Relaxed structures: I4/m Ba2CaWO6(101) on P63/mmc LiO(0001)

2 cells of Ba2CaWO6(101) on 8 of LiO(0001), with [1-1-1] along [11-20]; the film is strained by +4.7% and +4.6% in the plane and −3.0% along its normal. The learned potential PET-MAD placed the film on the substrate, for up to three pairs of terminations. DFT then relaxed up to 6 Å on each side of the interface, with the rest of the substrate held and the rest of the film rigid, and the same atoms of each slab alone.

The interface (16 Ba, 8 Ca, 80 Li, 128 O and 8 W atoms), relaxed in r2SCAN+rVV10:
240
Lattice="-6.2009 0 0 0 -10.7403 0 0 0 50.4" pbc="T T F"
Li -1.581 -8.076 6.687
Li -3.131 -5.391 6.687
Li -4.681 -2.706 6.687
Li -0.031 -0.021 6.687
O -0.042 -8.979 7.262
O -1.592 -6.294 7.262
O -3.142 -3.608 7.262
O -4.692 -0.923 7.262
O -3.033 -8.915 7.418
O -4.583 -6.23 7.418
O -6.133 -3.545 7.418
O -1.482 -0.86 7.418
Li -4.556 -9.789 7.948
Li -6.107 -7.104 7.948
Li -1.456 -4.419 7.948
Li -3.006 -1.734 7.948
Li -1.633 -9.895 8.169
Li -3.183 -7.21 8.169
Li -4.733 -4.525 8.169
Li -0.083 -1.84 8.169
O -0.026 -8.964 8.789
O -1.576 -6.279 8.789
O -3.126 -3.594 8.789
O -4.676 -0.909 8.789
O -3.083 -8.941 8.944
O -4.634 -6.256 8.944
O -6.184 -3.571 8.944
O -1.533 -0.886 8.944
Li -6.192 -10.736 9.962
Li -4.664 -8.062 9.978
Li -1.541 -8.051 9.962
Li -3.091 -5.366 9.962
Li -0.013 -5.377 9.978
Li -4.641 -2.681 9.962
Li -1.563 -2.692 9.978
Li -3.114 -0.007 9.978
O -4.651 -9.845 11.082
O -1.55 -9.845 11.082
O -3.1 -7.16 11.082
O 0 -7.16 11.082
O -4.651 -4.475 11.082
O -1.55 -4.475 11.082
O -3.1 -1.79 11.082
O 0 -1.79 11.082
Li -3.1 -8.95 11.852
Li 0 -8.95 11.852
Li -4.651 -6.265 11.852
Li -1.55 -6.265 11.852
Li -3.1 -3.58 11.852
Li 0 -3.58 11.852
Li -4.651 -0.895 11.852
Li -1.55 -0.895 11.852
O -4.651 -9.845 12.622
O -1.55 -9.845 12.622
O -3.1 -7.16 12.622
O 0 -7.16 12.622
O -4.651 -4.475 12.622
O -1.55 -4.475 12.622
O -3.1 -1.79 12.622
O 0 -1.79 12.622
Li -4.651 -8.055 13.742
Li -1.55 -8.055 13.742
Li -3.1 -5.37 13.742
Li 0 -5.37 13.742
Li -4.651 -2.685 13.742
Li -1.55 -2.685 13.742
Li -3.1 0 13.742
Li 0 0 13.742
O -3.1 -8.95 14.863
O 0 -8.95 14.863
O -4.651 -6.265 14.863
O -1.55 -6.265 14.863
O -3.1 -3.58 14.863
O 0 -3.58 14.863
O -4.651 -0.895 14.863
O -1.55 -0.895 14.863
Li -4.651 -9.845 15.633
Li -1.55 -9.845 15.633
Li -3.1 -7.16 15.633
Li 0 -7.16 15.633
Li -4.651 -4.475 15.633
Li -1.55 -4.475 15.633
Li -3.1 -1.79 15.633
Li 0 -1.79 15.633
O -3.1 -8.95 16.403
O 0 -8.95 16.403
O -4.651 -6.265 16.403
O -1.55 -6.265 16.403
O -3.1 -3.58 16.403
O 0 -3.58 16.403
O -4.651 -0.895 16.403
O -1.55 -0.895 16.403
Li -4.651 -8.055 17.524
Li -1.55 -8.055 17.524
Li -3.1 -5.37 17.524
Li 0 -5.37 17.524
Li -4.651 -2.685 17.524
Li -1.55 -2.685 17.524
Li -3.1 0 17.524
Li 0 0 17.524
O -4.651 -9.845 18.645
O -1.55 -9.845 18.645
O -3.1 -7.16 18.645
O 0 -7.16 18.645
O -4.651 -4.475 18.645
O -1.55 -4.475 18.645
O -3.1 -1.79 18.645
O 0 -1.79 18.645
Li -3.1 -8.95 19.414
Li 0 -8.95 19.414
Li -4.651 -6.265 19.414
Li -1.55 -6.265 19.414
Li -3.1 -3.58 19.414
Li 0 -3.58 19.414
Li -4.651 -0.895 19.414
Li -1.55 -0.895 19.414
O -4.652 -9.847 20.17
O -1.552 -9.848 20.174
O -3.101 -7.157 20.174
O -0.002 -7.16 20.174
O -4.648 -4.477 20.177
O -1.547 -4.473 20.173
O -3.096 -1.789 20.178
O -0.003 -1.789 20.178
Li -3.107 -10.704 21.283
Li -0.013 -10.723 21.298
Li -1.567 -8.057 21.28
Li -4.654 -8.047 21.313
Li -6.193 -5.373 21.327
Li -3.078 -5.374 21.297
Li -4.67 -2.707 21.309
Li -1.518 -2.711 21.286
O -3.14 -8.955 22.36
O -0.014 -8.952 22.359
O -1.554 -6.235 22.391
O -6.173 -3.586 22.427
O -3.081 -3.558 22.396
O -4.626 -0.914 22.392
O -4.662 -6.286 22.538
O -1.523 -0.859 22.607
Li -4.716 -9.868 23.097
Li -3.054 -1.788 23.087
Li -0.104 -7.21 23.207
Li -3.028 -7.139 23.249
Li -1.541 -4.449 23.169
Li -1.544 -9.753 23.254
Li -4.541 -4.482 23.253
Li -6.163 -1.754 23.282
O -6.184 -8.972 23.882
O -3.184 -8.921 23.876
O -1.523 -6.183 23.914
O -6.091 -3.583 23.949
O -2.988 -3.534 23.918
O -4.572 -0.851 23.907
O -4.677 -6.306 24.061
O -1.61 -0.888 24.139
Li -3.191 -10.527 24.819
Li -4.754 -8.136 24.759
Li -0.02 -5.391 24.817
Li -1.22 -2.833 25.168
Ca -4.033 -2.339 25.595
Ba -3.001 -5.968 26.334
Ba -0.375 -10.515 26.401
O -4.879 -8.471 26.532
O -5.984 -2.606 26.529
O -0.422 -5.339 26.573
O -3.613 -0.192 26.567
O -2.333 -3.328 26.684
O -2.134 -8.505 26.755
W -3.579 -9.26 27.683
W -0.622 -3.839 27.738
O -5.07 -10.081 28.703
O -5.313 -4.413 28.716
O -3.712 -7.699 28.813
Ba -0.395 -7.426 28.807
O -1.846 -4.897 28.776
O -2.324 -10.124 28.856
O -0.875 -2.365 28.941
Ba -3.566 -1.972 28.928
Ca -3.629 -5.639 30.005
Ca -0.542 -0.291 30.026
Ba -3.65 -9.235 31.166
O -0.484 -9.009 31.231
Ba -0.549 -3.865 31.166
O -3.585 -3.639 31.231
O -1.933 -6.658 31.26
O -5.374 -6.582 31.303
O -5.034 -1.288 31.26
O -2.274 -1.212 31.303
W -0.546 -7.44 32.368
W -3.646 -2.07 32.368
O -1.914 -8.299 33.439
O -5.015 -2.929 33.439
O -5.365 -8.225 33.478
O -0.611 -5.871 33.505
O -2.265 -2.855 33.478
O -3.712 -0.501 33.505
Ba -3.64 -5.644 33.569
Ba -0.539 -0.274 33.569
Ca -3.645 -9.23 34.712
Ca -0.544 -3.86 34.712
Ba -0.548 -7.446 35.856
O -3.583 -7.22 35.922
Ba -3.648 -2.075 35.856
O -0.483 -1.849 35.922
O -5.373 -10.163 35.993
O -1.932 -10.239 35.95
O -5.032 -4.869 35.95
O -2.272 -4.793 35.993
W -3.645 -5.651 37.059
W -0.544 -0.28 37.059
O -5.013 -6.51 38.13
O -1.913 -1.14 38.13
O -0.61 -9.452 38.195
O -2.263 -6.436 38.168
O -3.71 -4.082 38.195
O -5.363 -1.066 38.168
Ba -3.638 -9.225 38.26
Ba -0.538 -3.855 38.26
Ca -3.641 -2.062 39.35
Ca -0.536 -7.445 39.373
Ba -0.538 -0.334 40.463
Ba -3.622 -5.615 40.644
O -0.32 -5.439 40.622
O -2.002 -3.155 40.617
O -5.454 -2.837 40.645
O -3.402 -0.083 40.65
O -5.122 -8.676 40.679
O -2.37 -8.215 40.774
W -3.634 -9.242 41.847
W -0.536 -3.855 41.814
Ba -3.633 -2.252 42.602
Ba -0.5 -7.229 42.701
O -1.807 -4.84 42.716
O -5.269 -4.39 42.779
O -4.822 -10.478 42.877
O -2.046 -9.804 42.882
O -4.084 -7.831 42.913
O -0.825 -2.204 42.871
Ca -0.503 -0.278 43.774

The strained slab of I4/m Ba2CaWO6(101) alone (16 Ba, 8 Ca, 48 O and 8 W atoms), relaxed in r2SCAN+rVV10:
80
Lattice="-6.2009 0 0 0 -10.7403 0 0 0 32" pbc="T T F"
Ca -3.676 -2.059 6.948
O -0.084 -5.238 7.797
O -2.135 -3.28 7.833
O -5.559 -2.588 7.836
O -5.11 -8.693 7.921
O -3.347 -0.133 7.854
O -2.367 -8.235 7.986
Ba -3.658 -5.83 8.027
Ba -0.55 -0.076 8.119
W -3.64 -9.213 8.895
W -0.533 -3.828 8.868
O -1.789 -4.862 9.949
O -5.249 -4.377 10.036
O -4.92 -10.226 10.077
O -2.174 -9.906 10.101
O -3.861 -7.624 10.081
Ba -0.543 -7.453 10.075
O -0.782 -2.244 10.063
Ba -3.626 -1.987 10.251
Ca -3.632 -5.619 11.342
Ca -0.53 -0.262 11.365
Ba -3.631 -9.21 12.451
O -0.465 -8.984 12.517
O -1.914 -6.634 12.545
Ba -0.53 -3.84 12.451
O -3.565 -3.614 12.517
O -5.014 -1.264 12.545
O -5.355 -6.557 12.588
O -2.255 -1.187 12.588
W -0.526 -7.415 13.654
W -3.627 -2.045 13.654
O -1.895 -8.274 14.725
O -4.995 -2.904 14.725
O -5.346 -8.201 14.763
O -0.592 -5.847 14.791
O -2.245 -2.83 14.763
O -3.693 -0.477 14.791
Ba -3.62 -5.619 14.855
Ba -0.52 -0.249 14.855
Ca -3.626 -9.206 15.998
Ca -0.525 -3.836 15.998
Ba -0.529 -7.421 17.142
Ba -3.629 -2.051 17.142
O -1.912 -10.215 17.236
O -3.564 -7.195 17.207
O -5.013 -4.845 17.236
O -0.464 -1.825 17.207
O -5.354 -10.138 17.279
O -2.253 -4.768 17.279
W -3.626 -5.626 18.344
W -0.525 -0.256 18.344
O -4.994 -6.485 19.415
O -1.894 -1.115 19.415
O -0.591 -9.428 19.481
Ba -3.619 -9.2 19.545
O -2.244 -6.412 19.454
O -3.691 -4.058 19.481
Ba -0.518 -3.83 19.545
O -5.344 -1.041 19.454
Ca -3.622 -2.037 20.636
Ca -0.517 -7.42 20.658
Ba -0.519 -0.31 21.749
Ba -3.603 -5.591 21.93
O -0.301 -5.414 21.908
O -1.983 -3.131 21.903
O -5.434 -2.812 21.931
O -3.383 -0.058 21.935
O -5.102 -8.651 21.964
O -2.351 -8.191 22.059
W -3.615 -9.217 23.132
W -0.517 -3.831 23.1
Ba -3.614 -2.227 23.888
Ba -0.481 -7.204 23.987
O -1.788 -4.815 24.002
O -5.25 -4.365 24.065
O -4.803 -10.453 24.163
O -2.026 -9.779 24.167
O -4.065 -7.807 24.198
O -0.805 -2.179 24.157
Ca -0.483 -0.254 25.06
